Relaxed structures: Fm-3m HfN(100) on Pm-3m TiTc(100)

1 cell of HfN(100) on 1 of TiTc(100), with [01-1] along [010]; the film is strained by −3.3% and −3.3% in the plane and +1.2% along its normal. The learned potential PET-MAD placed the film on the substrate, for up to three pairs of terminations. DFT then relaxed up to 6 Å on each side of the interface, with the rest of the substrate held and the rest of the film rigid, and the same atoms of each slab alone.

The interface (6 Hf, 6 N, 4 Tc and 4 Ti atoms), relaxed in r2SCAN+rVV10:
20
Lattice="3.088 0 0 0 3.088 0 0 0 38.4" pbc="T T F"
Ti 0.009 3.086 7.11
Tc 1.55 1.543 8.397
Ti 0.004 0.001 10.033
Tc 1.547 1.544 11.525
Ti 0.003 0 13.081
Tc 1.549 1.545 14.616
Ti 0.007 0.003 16.189
Tc 1.551 1.547 17.659
Hf 0.008 0.004 19.497
N 1.552 1.548 19.865
N 0.009 0.004 21.953
Hf 1.553 1.548 22.026
Hf 0.009 0.004 24.3
N 1.553 1.548 24.351
N 0.009 0.004 26.597
Hf 1.553 1.548 26.597
Hf 0.011 0.003 28.876
N 1.556 1.547 28.881
Hf 1.558 1.548 31.055
N 0.015 0.004 31.295

The strained slab of Fm-3m HfN(100) alone (6 Hf and 6 N atoms), relaxed in r2SCAN+rVV10:
12
Lattice="3.088 0 0 0 3.088 0 0 0 25.6" pbc="T T F"
N 1.553 1.552 7.009
Hf 0.009 0.007 7.229
N 0.009 0.008 9.343
Hf 1.553 1.552 9.441
Hf 0.009 0.008 11.582
N 1.553 1.552 11.733
N 0.01 0.008 13.937
Hf 1.554 1.552 13.937
Hf 0.011 0.007 16.215
N 1.557 1.551 16.22
Hf 1.558 1.552 18.395
N 0.015 0.008 18.634
